Relaxed structures from a DFT study of an adlayer of NH2 on Si-terminated C49-TiSi2(021) (axes a < c < b)

They can include metastable forms and reference structures, such as a clean host or a free molecule. Learned potentials proposed many of the starting structures, and made any amorphous part.

A slab (H2NSi60Ti30), relaxed in rev-vdW-DF2 with the first 50 atoms held:
93
Lattice="11.7086 0 0 -1.6479 11.592 0 0 0 25" pbc="T T F"
Si 1.822 2.099 6
Si 10.859 4.418 6
Si 8.188 6.736 6
Si 5.517 9.055 6
Si 2.845 11.373 6
Si 8.806 2.053 6.371
Si 6.135 4.371 6.371
Si 3.464 6.689 6.371
Si 0.793 9.008 6.371
Si 9.83 11.326 6.371
Ti 7.108 0.096 7.026
Ti 4.437 2.414 7.026
Ti 1.766 4.732 7.026
Ti -0.906 7.051 7.026
Ti 8.132 9.369 7.026
Ti 11.299 2.226 7.299
Ti 8.627 4.544 7.299
Ti 5.956 6.863 7.299
Ti 3.285 9.181 7.299
Ti 0.614 11.499 7.299
Si 9.6 0.269 7.954
Si 6.929 2.587 7.954
Si 4.258 4.906 7.954
Si 1.586 7.224 7.954
Si -1.085 9.543 7.954
Si 4.876 0.222 8.325
Si 2.205 2.541 8.325
Si -0.466 4.859 8.325
Si 8.571 7.177 8.325
Si 5.9 9.496 8.325
Si 0.732 0.844 9.162
Si 9.77 3.162 9.162
Si 7.098 5.481 9.162
Si 4.427 7.799 9.162
Si 1.756 10.117 9.162
Si 7.717 0.797 9.533
Si 5.045 3.115 9.533
Si 2.374 5.434 9.533
Si -0.297 7.752 9.533
Si 8.74 10.07 9.533
Ti 3.347 1.158 10.188
Ti 0.676 3.477 10.188
Ti 9.713 5.795 10.188
Ti 7.042 8.114 10.188
Ti 4.371 10.432 10.188
Ti 10.209 0.97 10.46
Ti 7.538 3.289 10.46
Ti 4.866 5.607 10.46
Ti 2.195 7.926 10.46
Ti -0.476 10.244 10.46
Si 5.85 1.344 11.126
Si 3.167 3.665 11.126
Si 0.498 5.972 11.137
Si 9.537 8.288 11.137
Si 6.879 10.607 11.127
Si 1.134 1.318 11.504
Si 10.18 3.64 11.513
Si 7.513 5.954 11.513
Si 4.84 8.263 11.504
Si 2.131 10.55 11.483
Si 8.706 1.944 12.329
Si 6.042 4.256 12.328
Si 3.367 6.569 12.321
Si 0.68 8.878 12.333
Si 9.724 11.213 12.322
Si 3.911 1.847 12.777
Si 1.248 4.138 12.814
Si 10.285 6.456 12.816
Si 7.616 8.774 12.814
Si 4.973 11.085 12.776
Ti 11.246 2.169 13.325
Ti 8.572 4.481 13.342
Ti 5.905 6.802 13.326
Ti 3.246 9.101 13.327
Ti 0.541 11.451 13.326
Ti 3.784 4.362 13.607
Ti 1.116 6.678 13.616
Ti 10.149 9.002 13.617
Ti 7.481 11.316 13.609
Ti 6.449 2.034 13.663
Si 3.021 11.575 14.194
Si 2.113 2.441 14.368
Si -0.55 4.757 14.372
Si 8.479 7.079 14.372
Si 5.811 9.388 14.367
Si 8.911 2.142 14.64
Si 6.207 4.486 14.641
Si 3.547 6.777 14.639
Si 9.908 11.425 14.639
Si 0.876 9.104 14.651
N 5.548 0.99 15.421
H 6.228 0.49 16.002
H 4.962 1.59 16.01

A slab (H2NSi60Ti30), relaxed in rev-vdW-DF2 with the first 50 atoms held:
93
Lattice="11.7086 0 0 -1.6479 11.592 0 0 0 25" pbc="T T F"
Si 1.822 2.099 6
Si 10.859 4.418 6
Si 8.188 6.736 6
Si 5.517 9.055 6
Si 2.845 11.373 6
Si 8.806 2.053 6.371
Si 6.135 4.371 6.371
Si 3.464 6.689 6.371
Si 0.793 9.008 6.371
Si 9.83 11.326 6.371
Ti 7.108 0.096 7.026
Ti 4.437 2.414 7.026
Ti 1.766 4.732 7.026
Ti -0.906 7.051 7.026
Ti 8.132 9.369 7.026
Ti 11.299 2.226 7.299
Ti 8.627 4.544 7.299
Ti 5.956 6.863 7.299
Ti 3.285 9.181 7.299
Ti 0.614 11.499 7.299
Si 9.6 0.269 7.954
Si 6.929 2.587 7.954
Si 4.258 4.906 7.954
Si 1.586 7.224 7.954
Si -1.085 9.543 7.954
Si 4.876 0.222 8.325
Si 2.205 2.541 8.325
Si -0.466 4.859 8.325
Si 8.571 7.177 8.325
Si 5.9 9.496 8.325
Si 0.732 0.844 9.162
Si 9.77 3.162 9.162
Si 7.098 5.481 9.162
Si 4.427 7.799 9.162
Si 1.756 10.117 9.162
Si 7.717 0.797 9.533
Si 5.045 3.115 9.533
Si 2.374 5.434 9.533
Si -0.297 7.752 9.533
Si 8.74 10.07 9.533
Ti 3.347 1.158 10.188
Ti 0.676 3.477 10.188
Ti 9.713 5.795 10.188
Ti 7.042 8.114 10.188
Ti 4.371 10.432 10.188
Ti 10.209 0.97 10.46
Ti 7.538 3.289 10.46
Ti 4.866 5.607 10.46
Ti 2.195 7.926 10.46
Ti -0.476 10.244 10.46
Si 5.836 1.338 11.116
Si 3.17 3.66 11.133
Si 0.502 5.975 11.135
Si 9.54 8.291 11.136
Si 6.866 10.609 11.139
Si 1.159 1.31 11.499
Si 10.173 3.629 11.529
Si 7.518 5.966 11.511
Si 4.843 8.279 11.514
Si 2.171 10.595 11.508
Si 6.039 4.281 12.318
Si 3.374 6.588 12.325
Si 0.699 8.908 12.327
Si 9.735 11.222 12.331
Si 8.71 1.923 12.371
Si 3.924 1.835 12.792
Si 1.261 4.157 12.811
Si 10.293 6.464 12.808
Si 7.624 8.777 12.807
Si 4.948 11.109 12.795
Ti 11.316 2.162 13.316
Ti 5.912 6.806 13.335
Ti 3.235 9.134 13.334
Ti 0.581 11.452 13.332
Ti 8.557 4.513 13.366
Ti 6.417 2.085 13.525
Ti 3.795 4.37 13.605
Ti 1.124 6.697 13.608
Ti 10.152 9.013 13.613
Ti 7.479 11.311 13.65
Si 5.796 9.365 14.327
Si 4.802 0.153 14.355
Si 2.14 2.456 14.356
Si -0.525 4.799 14.393
Si 8.497 7.089 14.364
Si 6.219 4.452 14.644
Si 3.553 6.784 14.639
Si 0.872 9.114 14.643
Si 9.941 11.454 14.64
Si 9.181 2.355 14.704
N 8.479 0.863 15.482
H 7.488 0.824 15.76
H 9.036 0.5 16.265

A slab (H10N5Si60Ti30), relaxed in rev-vdW-DF2 with the first 50 atoms held:
105
Lattice="11.7086 0 0 -1.6479 11.592 0 0 0 25" pbc="T T F"
Si 1.822 2.099 6
Si 10.859 4.418 6
Si 8.188 6.736 6
Si 5.517 9.055 6
Si 2.845 11.373 6
Si 8.806 2.053 6.371
Si 6.135 4.371 6.371
Si 3.464 6.689 6.371
Si 0.793 9.008 6.371
Si 9.83 11.326 6.371
Ti 7.108 0.096 7.026
Ti 4.437 2.414 7.026
Ti 1.766 4.732 7.026
Ti -0.906 7.051 7.026
Ti 8.132 9.369 7.026
Ti 11.299 2.226 7.299
Ti 8.627 4.544 7.299
Ti 5.956 6.863 7.299
Ti 3.285 9.181 7.299
Ti 0.614 11.499 7.299
Si 9.6 0.269 7.954
Si 6.929 2.587 7.954
Si 4.258 4.906 7.954
Si 1.586 7.224 7.954
Si -1.085 9.543 7.954
Si 4.876 0.222 8.325
Si 2.205 2.541 8.325
Si -0.466 4.859 8.325
Si 8.571 7.177 8.325
Si 5.9 9.496 8.325
Si 0.732 0.844 9.162
Si 9.77 3.162 9.162
Si 7.098 5.481 9.162
Si 4.427 7.799 9.162
Si 1.756 10.117 9.162
Si 7.717 0.797 9.533
Si 5.045 3.115 9.533
Si 2.374 5.434 9.533
Si -0.297 7.752 9.533
Si 8.74 10.07 9.533
Ti 3.347 1.158 10.188
Ti 0.676 3.477 10.188
Ti 9.713 5.795 10.188
Ti 7.042 8.114 10.188
Ti 4.371 10.432 10.188
Ti 10.209 0.97 10.46
Ti 7.538 3.289 10.46
Ti 4.866 5.607 10.46
Ti 2.195 7.926 10.46
Ti -0.476 10.244 10.46
Si 5.849 1.342 11.112
Si 3.178 3.661 11.113
Si 0.506 5.979 11.113
Si 9.544 8.298 11.112
Si 6.872 10.616 11.112
Si 1.088 1.253 11.468
Si 10.126 3.572 11.467
Si 7.454 5.89 11.467
Si 4.783 8.208 11.468
Si 2.111 10.527 11.467
Si 8.661 1.884 12.33
Si 5.989 4.203 12.33
Si 3.317 6.52 12.33
Si 0.646 8.838 12.331
Si 9.684 11.157 12.33
Si 3.923 1.822 12.75
Si 1.253 4.141 12.75
Si 10.29 6.46 12.75
Si 7.618 8.778 12.75
Si 4.947 11.097 12.75
Ti 11.22 2.135 13.299
Ti 8.549 4.453 13.299
Ti 5.878 6.771 13.299
Ti 3.206 9.09 13.299
Ti 0.535 11.408 13.299
Ti 6.432 2.014 13.65
Ti 3.76 4.331 13.652
Ti 1.089 6.649 13.652
Ti 10.126 8.968 13.651
Ti 7.455 11.286 13.65
Si 1.956 2.253 14.186
Si 10.994 4.572 14.186
Si 8.323 6.89 14.186
Si 5.65 9.208 14.186
Si 2.979 11.527 14.186
Si 8.903 2.162 14.649
Si 6.233 4.481 14.649
Si 3.561 6.799 14.649
Si 0.89 9.117 14.649
Si 9.927 11.435 14.649
N 5.52 0.95 15.426
N 2.848 3.267 15.428
N 0.177 5.585 15.428
N 9.215 7.904 15.428
N 6.544 10.222 15.427
H 6.193 0.467 16.023
H 4.958 1.537 16.044
H 3.52 2.782 16.024
H 2.284 3.852 16.046
H 0.851 5.101 16.023
H -0.386 6.169 16.048
H 9.889 7.42 16.022
H 8.653 8.489 16.047
H 7.217 9.736 16.021
H 5.981 10.806 16.047

A slab (H10N5Si60Ti30), relaxed in rev-vdW-DF2 with the first 50 atoms held:
105
Lattice="11.7086 0 0 -1.6479 11.592 0 0 0 25" pbc="T T F"
Si 1.822 2.099 6
Si 10.859 4.418 6
Si 8.188 6.736 6
Si 5.517 9.055 6
Si 2.845 11.373 6
Si 8.806 2.053 6.371
Si 6.135 4.371 6.371
Si 3.464 6.689 6.371
Si 0.793 9.008 6.371
Si 9.83 11.326 6.371
Ti 7.108 0.096 7.026
Ti 4.437 2.414 7.026
Ti 1.766 4.732 7.026
Ti -0.906 7.051 7.026
Ti 8.132 9.369 7.026
Ti 11.299 2.226 7.299
Ti 8.627 4.544 7.299
Ti 5.956 6.863 7.299
Ti 3.285 9.181 7.299
Ti 0.614 11.499 7.299
Si 9.6 0.269 7.954
Si 6.929 2.587 7.954
Si 4.258 4.906 7.954
Si 1.586 7.224 7.954
Si -1.085 9.543 7.954
Si 4.876 0.222 8.325
Si 2.205 2.541 8.325
Si -0.466 4.859 8.325
Si 8.571 7.177 8.325
Si 5.9 9.496 8.325
Si 0.732 0.844 9.162
Si 9.77 3.162 9.162
Si 7.098 5.481 9.162
Si 4.427 7.799 9.162
Si 1.756 10.117 9.162
Si 7.717 0.797 9.533
Si 5.045 3.115 9.533
Si 2.374 5.434 9.533
Si -0.297 7.752 9.533
Si 8.74 10.07 9.533
Ti 3.347 1.158 10.188
Ti 0.676 3.477 10.188
Ti 9.713 5.795 10.188
Ti 7.042 8.114 10.188
Ti 4.371 10.432 10.188
Ti 10.209 0.97 10.46
Ti 7.538 3.289 10.46
Ti 4.866 5.607 10.46
Ti 2.195 7.926 10.46
Ti -0.476 10.244 10.46
Si 5.853 1.342 11.114
Si 3.175 3.666 11.115
Si 0.506 5.983 11.118
Si 9.535 8.29 11.11
Si 6.878 10.613 11.119
Si 1.094 1.267 11.468
Si 10.128 3.575 11.469
Si 7.46 5.901 11.464
Si 4.788 8.21 11.473
Si 2.126 10.536 11.468
Si 8.666 1.885 12.332
Si 5.994 4.209 12.328
Si 3.317 6.527 12.335
Si 0.676 8.847 12.316
Si 9.687 11.184 12.316
Si 3.933 1.834 12.751
Si 1.248 4.153 12.761
Si 10.281 6.466 12.769
Si 7.634 8.768 12.796
Si 4.959 11.096 12.759
Ti 11.223 2.139 13.314
Ti 8.529 4.457 13.271
Ti 5.887 6.754 13.289
Ti 3.213 9.094 13.316
Ti 0.555 11.433 13.289
Ti 10.172 9.017 13.503
Ti 6.434 2.019 13.648
Ti 3.763 4.335 13.649
Ti 1.064 6.663 13.682
Ti 7.466 11.277 13.668
Si 1.968 2.273 14.188
Si 10.977 4.575 14.195
Si 8.397 6.936 14.246
Si 5.663 9.2 14.198
Si 2.995 11.543 14.188
Si 8.904 2.169 14.649
Si 6.238 4.487 14.643
Si 0.844 9.142 14.641
Si 9.953 11.392 14.642
Si 3.551 6.801 14.651
N 5.54 0.956 15.428
N 2.823 3.313 15.429
N 0.014 5.686 15.433
N 6.615 10.151 15.438
H -0.705 6.298 15.852
N 8.861 7.206 15.939
H 7.346 9.601 15.901
H 6.239 0.473 15.993
H 2.234 3.952 15.966
H 4.987 1.537 16.059
H 3.455 2.855 16.087
H 0.573 5.286 16.189
H 6.11 10.667 16.16
H 9.202 8.116 16.257
H 8.275 6.767 16.653

A slab (H10N5Si60Ti30), relaxed in rev-vdW-DF2 with the first 50 atoms held:
105
Lattice="11.7086 0 0 -1.6479 11.592 0 0 0 25" pbc="T T F"
Si 1.822 2.099 6
Si 10.859 4.418 6
Si 8.188 6.736 6
Si 5.517 9.055 6
Si 2.845 11.373 6
Si 8.806 2.053 6.371
Si 6.135 4.371 6.371
Si 3.464 6.689 6.371
Si 0.793 9.008 6.371
Si 9.83 11.326 6.371
Ti 7.108 0.096 7.026
Ti 4.437 2.414 7.026
Ti 1.766 4.732 7.026
Ti -0.906 7.051 7.026
Ti 8.132 9.369 7.026
Ti 11.299 2.226 7.299
Ti 8.627 4.544 7.299
Ti 5.956 6.863 7.299
Ti 3.285 9.181 7.299
Ti 0.614 11.499 7.299
Si 9.6 0.269 7.954
Si 6.929 2.587 7.954
Si 4.258 4.906 7.954
Si 1.586 7.224 7.954
Si -1.085 9.543 7.954
Si 4.876 0.222 8.325
Si 2.205 2.541 8.325
Si -0.466 4.859 8.325
Si 8.571 7.177 8.325
Si 5.9 9.496 8.325
Si 0.732 0.844 9.162
Si 9.77 3.162 9.162
Si 7.098 5.481 9.162
Si 4.427 7.799 9.162
Si 1.756 10.117 9.162
Si 7.717 0.797 9.533
Si 5.045 3.115 9.533
Si 2.374 5.434 9.533
Si -0.297 7.752 9.533
Si 8.74 10.07 9.533
Ti 3.347 1.158 10.188
Ti 0.676 3.477 10.188
Ti 9.713 5.795 10.188
Ti 7.042 8.114 10.188
Ti 4.371 10.432 10.188
Ti 10.209 0.97 10.46
Ti 7.538 3.289 10.46
Ti 4.866 5.607 10.46
Ti 2.195 7.926 10.46
Ti -0.476 10.244 10.46
Si 5.854 1.334 11.11
Si 3.178 3.668 11.109
Si 0.505 5.983 11.118
Si 9.534 8.3 11.124
Si 6.866 10.618 11.127
Si 1.117 1.234 11.445
Si 10.11 3.57 11.472
Si 7.444 5.912 11.467
Si 4.815 8.245 11.485
Si 2.126 10.524 11.469
Si 5.979 4.218 12.317
Si 3.333 6.549 12.323
Si 0.659 8.841 12.329
Si 9.686 11.159 12.328
Si 8.663 1.894 12.402
Si 3.935 1.838 12.736
Si 1.269 4.156 12.742
Si 10.283 6.47 12.76
Si 7.578 8.8 12.772
Si 4.972 11.067 12.769
Ti 11.328 2.136 13.234
Ti 8.505 4.504 13.322
Ti 5.861 6.795 13.309
Ti 3.233 9.083 13.299
Ti 0.551 11.403 13.297
Ti 6.39 2.03 13.601
Ti 3.757 4.353 13.646
Ti 1.089 6.652 13.658
Ti 10.129 8.982 13.658
Ti 7.482 11.326 13.68
Si 2.994 11.552 14.133
Si 2.009 2.265 14.171
Si 10.976 4.542 14.178
Si 8.325 6.951 14.184
Si 5.77 9.346 14.373
Si 6.209 4.458 14.636
Si 3.553 6.805 14.636
Si 0.892 9.112 14.64
Si 9.958 11.474 14.632
Si 9.316 2.476 14.691
N 5.639 0.839 15.408
N 2.884 3.27 15.423
N 0.124 5.565 15.424
N 9.113 8.036 15.424
N 8.747 1.028 15.619
H 6.252 0.124 15.826
H 8.452 8.703 15.842
H 3.612 2.8 15.963
H -0.469 6.181 15.984
H 7.847 1.105 16.098
H 2.327 3.825 16.075
H 0.773 5.103 16.062
H 5.132 1.298 16.169
H 9.674 7.625 16.172
H 9.445 0.645 16.263

A slab (H10N5Si60Ti30), relaxed in rev-vdW-DF2 with the first 50 atoms held:
105
Lattice="11.7086 0 0 -1.6479 11.592 0 0 0 25" pbc="T T F"
Si 1.822 2.099 6
Si 10.859 4.418 6
Si 8.188 6.736 6
Si 5.517 9.055 6
Si 2.845 11.373 6
Si 8.806 2.053 6.371
Si 6.135 4.371 6.371
Si 3.464 6.689 6.371
Si 0.793 9.008 6.371
Si 9.83 11.326 6.371
Ti 7.108 0.096 7.026
Ti 4.437 2.414 7.026
Ti 1.766 4.732 7.026
Ti -0.906 7.051 7.026
Ti 8.132 9.369 7.026
Ti 11.299 2.226 7.299
Ti 8.627 4.544 7.299
Ti 5.956 6.863 7.299
Ti 3.285 9.181 7.299
Ti 0.614 11.499 7.299
Si 9.6 0.269 7.954
Si 6.929 2.587 7.954
Si 4.258 4.906 7.954
Si 1.586 7.224 7.954
Si -1.085 9.543 7.954
Si 4.876 0.222 8.325
Si 2.205 2.541 8.325
Si -0.466 4.859 8.325
Si 8.571 7.177 8.325
Si 5.9 9.496 8.325
Si 0.732 0.844 9.162
Si 9.77 3.162 9.162
Si 7.098 5.481 9.162
Si 4.427 7.799 9.162
Si 1.756 10.117 9.162
Si 7.717 0.797 9.533
Si 5.045 3.115 9.533
Si 2.374 5.434 9.533
Si -0.297 7.752 9.533
Si 8.74 10.07 9.533
Ti 3.347 1.158 10.188
Ti 0.676 3.477 10.188
Ti 9.713 5.795 10.188
Ti 7.042 8.114 10.188
Ti 4.371 10.432 10.188
Ti 10.209 0.97 10.46
Ti 7.538 3.289 10.46
Ti 4.866 5.607 10.46
Ti 2.195 7.926 10.46
Ti -0.476 10.244 10.46
Si 5.858 1.337 11.115
Si 3.183 3.666 11.106
Si 0.506 5.984 11.116
Si 9.532 8.3 11.124
Si 6.867 10.609 11.118
Si 1.097 1.256 11.474
Si 10.123 3.58 11.474
Si 7.456 5.905 11.481
Si 4.816 8.246 11.491
Si 2.124 10.528 11.477
Si 8.662 1.894 12.325
Si 6.013 4.237 12.348
Si 3.334 6.542 12.322
Si 0.658 8.847 12.335
Si 9.699 11.162 12.33
Si 3.938 1.825 12.745
Si 1.263 4.147 12.76
Si 10.274 6.468 12.765
Si 7.58 8.777 12.768
Si 4.962 11.065 12.779
Ti 11.231 2.146 13.304
Ti 8.541 4.458 13.313
Ti 5.858 6.79 13.301
Ti 3.231 9.075 13.313
Ti 0.55 11.411 13.322
Ti 6.425 2.044 13.632
Ti 3.796 4.323 13.625
Ti 7.469 11.305 13.602
Ti 1.093 6.651 13.654
Ti 10.117 8.974 13.666
Si 1.991 2.28 14.192
Si 11.003 4.59 14.182
Si 8.296 6.897 14.216
Si 3.029 11.552 14.191
Si 5.782 9.363 14.367
Si 8.895 2.145 14.646
Si 3.564 6.771 14.637
Si 0.879 9.114 14.649
Si 9.899 11.444 14.65
Si 6.156 4.399 14.797
N 5.624 0.913 15.422
N 2.906 3.275 15.424
N 0.151 5.619 15.432
N 9.093 8.021 15.423
H 6.392 0.372 15.839
H 8.433 8.695 15.833
H 3.595 2.797 16.007
H 2.368 3.891 16.034
H -0.437 6.255 15.973
H 0.775 5.148 16.089
H 5.137 1.405 16.174
H 9.656 7.627 16.18
N 6.298 4.623 16.542
H 5.934 5.487 16.946
H 7.179 4.358 16.985

A slab (H14N7Si60Ti30), relaxed in rev-vdW-DF2 with the first 50 atoms held:
111
Lattice="11.7086 0 0 -1.6479 11.592 0 0 0 25" pbc="T T F"
Si 1.822 2.099 6
Si 10.859 4.418 6
Si 8.188 6.736 6
Si 5.517 9.055 6
Si 2.845 11.373 6
Si 8.806 2.053 6.371
Si 6.135 4.371 6.371
Si 3.464 6.689 6.371
Si 0.793 9.008 6.371
Si 9.83 11.326 6.371
Ti 7.108 0.096 7.026
Ti 4.437 2.414 7.026
Ti 1.766 4.732 7.026
Ti -0.906 7.051 7.026
Ti 8.132 9.369 7.026
Ti 11.299 2.226 7.299
Ti 8.627 4.544 7.299
Ti 5.956 6.863 7.299
Ti 3.285 9.181 7.299
Ti 0.614 11.499 7.299
Si 9.6 0.269 7.954
Si 6.929 2.587 7.954
Si 4.258 4.906 7.954
Si 1.586 7.224 7.954
Si -1.085 9.543 7.954
Si 4.876 0.222 8.325
Si 2.205 2.541 8.325
Si -0.466 4.859 8.325
Si 8.571 7.177 8.325
Si 5.9 9.496 8.325
Si 0.732 0.844 9.162
Si 9.77 3.162 9.162
Si 7.098 5.481 9.162
Si 4.427 7.799 9.162
Si 1.756 10.117 9.162
Si 7.717 0.797 9.533
Si 5.045 3.115 9.533
Si 2.374 5.434 9.533
Si -0.297 7.752 9.533
Si 8.74 10.07 9.533
Ti 3.347 1.158 10.188
Ti 0.676 3.477 10.188
Ti 9.713 5.795 10.188
Ti 7.042 8.114 10.188
Ti 4.371 10.432 10.188
Ti 10.209 0.97 10.46
Ti 7.538 3.289 10.46
Ti 4.866 5.607 10.46
Ti 2.195 7.926 10.46
Ti -0.476 10.244 10.46
Si 5.854 1.347 11.097
Si 3.177 3.664 11.105
Si 0.503 5.979 11.118
Si 9.541 8.296 11.118
Si 6.876 10.617 11.115
Si 1.086 1.25 11.475
Si 10.129 3.572 11.477
Si 7.453 5.89 11.478
Si 4.783 8.203 11.476
Si 2.11 10.528 11.476
Si 8.681 1.895 12.339
Si 6 4.216 12.333
Si 3.312 6.519 12.333
Si 0.642 8.837 12.337
Si 9.676 11.151 12.334
Si 3.929 1.824 12.738
Si 4.945 11.102 12.746
Si 1.248 4.138 12.757
Si 10.273 6.446 12.757
Si 7.612 8.764 12.769
Ti 11.22 2.128 13.301
Ti 8.539 4.437 13.283
Ti 5.87 6.749 13.315
Ti 3.202 9.091 13.314
Ti 0.532 11.408 13.32
Ti 6.436 2.032 13.595
Ti 3.792 4.316 13.619
Ti 1.085 6.639 13.661
Ti 10.115 8.961 13.661
Ti 7.423 11.329 13.653
Si 1.986 2.278 14.185
Si 10.972 4.556 14.193
Si 8.3 6.856 14.212
Si 5.66 9.22 14.177
Si 3.012 11.57 14.187
Si 3.563 6.774 14.652
Si 0.877 9.107 14.656
Si 9.887 11.438 14.651
Si 8.796 2.136 14.788
Si 6.176 4.37 14.792
N 5.539 1.006 15.418
N 2.887 3.291 15.42
N 0.163 5.579 15.434
N 9.197 7.898 15.437
N 6.508 10.245 15.441
H 6.248 0.565 16.003
H 4.993 1.613 16.031
H 2.34 3.943 15.983
H -0.394 6.197 16.026
H 9.874 7.431 16.042
H 8.623 8.484 16.046
H 7.216 9.78 16.012
H 3.538 2.831 16.058
H 0.811 5.089 16.053
H 5.907 10.762 16.085
N 9.022 2.419 16.537
N 6.25 4.426 16.552
H 9.281 3.377 16.79
H 9.687 1.78 16.981
H 6.99 3.9 17.022
H 6.008 5.284 17.048

A slab (H14N7Si60Ti30), relaxed in rev-vdW-DF2 with the first 50 atoms held:
111
Lattice="11.7086 0 0 -1.6479 11.592 0 0 0 25" pbc="T T F"
Si 1.822 2.099 6
Si 10.859 4.418 6
Si 8.188 6.736 6
Si 5.517 9.055 6
Si 2.845 11.373 6
Si 8.806 2.053 6.371
Si 6.135 4.371 6.371
Si 3.464 6.689 6.371
Si 0.793 9.008 6.371
Si 9.83 11.326 6.371
Ti 7.108 0.096 7.026
Ti 4.437 2.414 7.026
Ti 1.766 4.732 7.026
Ti -0.906 7.051 7.026
Ti 8.132 9.369 7.026
Ti 11.299 2.226 7.299
Ti 8.627 4.544 7.299
Ti 5.956 6.863 7.299
Ti 3.285 9.181 7.299
Ti 0.614 11.499 7.299
Si 9.6 0.269 7.954
Si 6.929 2.587 7.954
Si 4.258 4.906 7.954
Si 1.586 7.224 7.954
Si -1.085 9.543 7.954
Si 4.876 0.222 8.325
Si 2.205 2.541 8.325
Si -0.466 4.859 8.325
Si 8.571 7.177 8.325
Si 5.9 9.496 8.325
Si 0.732 0.844 9.162
Si 9.77 3.162 9.162
Si 7.098 5.481 9.162
Si 4.427 7.799 9.162
Si 1.756 10.117 9.162
Si 7.717 0.797 9.533
Si 5.045 3.115 9.533
Si 2.374 5.434 9.533
Si -0.297 7.752 9.533
Si 8.74 10.07 9.533
Ti 3.347 1.158 10.188
Ti 0.676 3.477 10.188
Ti 9.713 5.795 10.188
Ti 7.042 8.114 10.188
Ti 4.371 10.432 10.188
Ti 10.209 0.97 10.46
Ti 7.538 3.289 10.46
Ti 4.866 5.607 10.46
Ti 2.195 7.926 10.46
Ti -0.476 10.244 10.46
Si 5.85 1.341 11.107
Si 3.18 3.663 11.107
Si 0.508 5.982 11.107
Si 9.542 8.298 11.107
Si 6.872 10.616 11.119
Si 1.086 1.25 11.476
Si 10.122 3.569 11.477
Si 7.457 5.893 11.48
Si 4.779 8.204 11.476
Si 2.114 10.53 11.48
Si 8.657 1.877 12.335
Si 6.005 4.215 12.335
Si 3.313 6.514 12.329
Si 0.658 8.856 12.335
Si 9.679 11.153 12.334
Si 3.925 1.811 12.739
Si 10.28 6.457 12.74
Si 1.256 4.143 12.765
Si 7.622 8.761 12.763
Si 4.932 11.095 12.763
Ti 11.216 2.129 13.322
Ti 8.545 4.447 13.307
Ti 5.871 6.757 13.308
Ti 3.193 9.08 13.308
Ti 0.53 11.403 13.307
Ti 6.409 2.035 13.627
Ti 3.788 4.317 13.625
Ti 1.072 6.674 13.625
Ti 10.152 8.949 13.626
Ti 7.449 11.277 13.66
Si 1.983 2.276 14.179
Si 11.013 4.6 14.179
Si 8.325 6.882 14.218
Si 5.654 9.211 14.167
Si 2.971 11.527 14.217
Si 3.547 6.782 14.649
Si 8.87 2.163 14.655
Si 9.932 11.402 14.654
Si 6.156 4.391 14.78
Si 0.811 9.029 14.78
N 5.524 0.985 15.427
N 2.883 3.273 15.428
N 0.177 5.618 15.429
N 9.251 7.915 15.426
N 6.527 10.205 15.439
H 6.252 0.529 15.979
H 3.553 2.797 16.034
H 2.325 3.88 16.031
H 0.871 5.136 16.003
H 9.921 7.455 16.045
H 8.712 8.558 16.009
H 7.181 9.7 16.039
H 4.987 1.562 16.077
H -0.375 6.195 16.065
H 5.949 10.776 16.058
N 6.313 4.557 16.536
N 0.949 9.209 16.537
H 7.219 4.321 16.945
H 0.589 10.073 16.944
H 5.945 5.412 16.955
H 1.847 8.962 16.958
